Relaxed structures: Ca4Ir

Films of Ca4Ir with (001) faces were cut to different thicknesses. Each has the bulk's composition, and bare surfaces. The in-plane lattice was held at the bulk's, and all atoms relaxed.

Ca4Ir (I41/amd), relaxed in PBEsol:
{"group": "I4_1/amd", "origin": 2, "cell": {"a": 8.942, "c": 8.082}, "sites": [["Ca", "16h", 0, 0.0542, 0.6919], ["Ir", "4b", 0, 0.25, 0.375]]}

The (001) surface of Ca4Ir (I41/amd), 4.0 Å film, relaxed in r2SCAN:
10
Lattice="9.0451 0 0 0 9.0451 0 0 0 16.1028" pbc="T T F"
Ca 2.261 4.523 6.35
Ca 6.784 4.523 6.35
Ca 0 1.89 8.051
Ca 4.523 1.89 8.051
Ir 0 4.523 8.051
Ir 4.523 4.523 8.051
Ca 0 7.155 8.051
Ca 4.523 7.155 8.051
Ca 2.261 4.523 9.753
Ca 6.784 4.523 9.753

The (001) surface of Ca4Ir (I41/amd), 4.0 Å film, relaxed in PBEsol:
10
Lattice="8.9421 0 0 0 8.9421 0 0 0 16.1028" pbc="T T F"
Ca 2.235 4.471 6.361
Ca 6.707 4.471 6.361
Ca 0 1.862 8.051
Ca 4.471 1.862 8.051
Ir 0 4.471 8.051
Ir 4.471 4.471 8.051
Ca 0 7.08 8.051
Ca 4.471 7.08 8.051
Ca 2.236 4.471 9.742
Ca 6.707 4.471 9.742

The (001) surface of Ca4Ir (I41/amd), 6.1 Å film, relaxed in r2SCAN:
15
Lattice="9.0451 0 0 0 9.0451 0 0 0 18.1233" pbc="T T F"
Ca 2.56 4.523 6.632
Ca 6.485 4.523 6.632
Ca 0 1.878 7.608
Ca 0 7.167 7.608
Ir 0 4.523 7.778
Ca 4.523 1.814 8.216
Ca 4.523 7.232 8.216
Ir 4.523 4.523 9.062
Ca 1.814 4.523 9.907
Ca 7.232 4.523 9.907
Ir 4.523 0 10.345
Ca 1.878 0 10.516
Ca 7.167 0 10.516
Ca 4.523 2.56 11.491
Ca 4.523 6.485 11.491

The (001) surface of Ca4Ir (I41/amd), 6.1 Å film, relaxed in PBEsol:
15
Lattice="8.9421 0 0 0 8.9421 0 0 0 18.1233" pbc="T T F"
Ca 2.536 4.471 6.686
Ca 6.406 4.471 6.686
Ca 0 1.848 7.625
Ca 0 7.094 7.625
Ir 0 4.471 7.816
Ca 4.471 1.785 8.196
Ca 4.471 7.157 8.196
Ir 4.471 4.471 9.062
Ca 1.785 4.471 9.927
Ca 7.157 4.471 9.927
Ir 4.471 0 10.307
Ca 1.848 0 10.498
Ca 7.094 0 10.498
Ca 4.471 2.536 11.437
Ca 4.471 6.406 11.437

The (001) surface of Ca4Ir (I41/amd), 8.1 Å film, relaxed in r2SCAN:
20
Lattice="9.0451 0 0 0 9.0451 0 0 0 20.1439" pbc="T T F"
Ca 2.619 4.523 6.587
Ca 6.426 4.523 6.587
Ca 0 1.89 7.464
Ca 0 7.156 7.464
Ir 0 4.523 7.585
Ca 4.523 1.79 8.472
Ca 4.523 7.255 8.472
Ir 4.523 4.523 8.997
Ca 1.797 4.523 9.777
Ca 7.248 4.523 9.777
Ca 1.797 0 10.367
Ca 7.248 0 10.367
Ir 4.523 0 11.146
Ca 4.523 2.732 11.671
Ca 4.523 6.313 11.671
Ir 0 0 12.559
Ca 0 2.633 12.68
Ca 0 6.412 12.68
Ca 2.619 0 13.557
Ca 6.426 0 13.557

The (001) surface of Ca4Ir (I41/amd), 8.1 Å film, relaxed in PBEsol:
20
Lattice="8.9421 0 0 0 8.9421 0 0 0 20.1439" pbc="T T F"
Ca 2.603 4.471 6.661
Ca 6.34 4.471 6.661
Ca 0 1.863 7.468
Ca 0 7.08 7.468
Ir 0 4.471 7.643
Ca 4.471 1.762 8.492
Ca 4.471 7.18 8.492
Ir 4.471 4.471 9.049
Ca 1.765 4.471 9.816
Ca 7.177 4.471 9.816
Ca 1.765 0 10.328
Ca 7.177 0 10.328
Ir 4.471 0 11.095
Ca 4.471 2.709 11.652
Ca 4.471 6.233 11.652
Ir 0 0 12.501
Ca 0 2.608 12.676
Ca 0 6.334 12.676
Ca 2.603 0 13.483
Ca 6.34 0 13.483
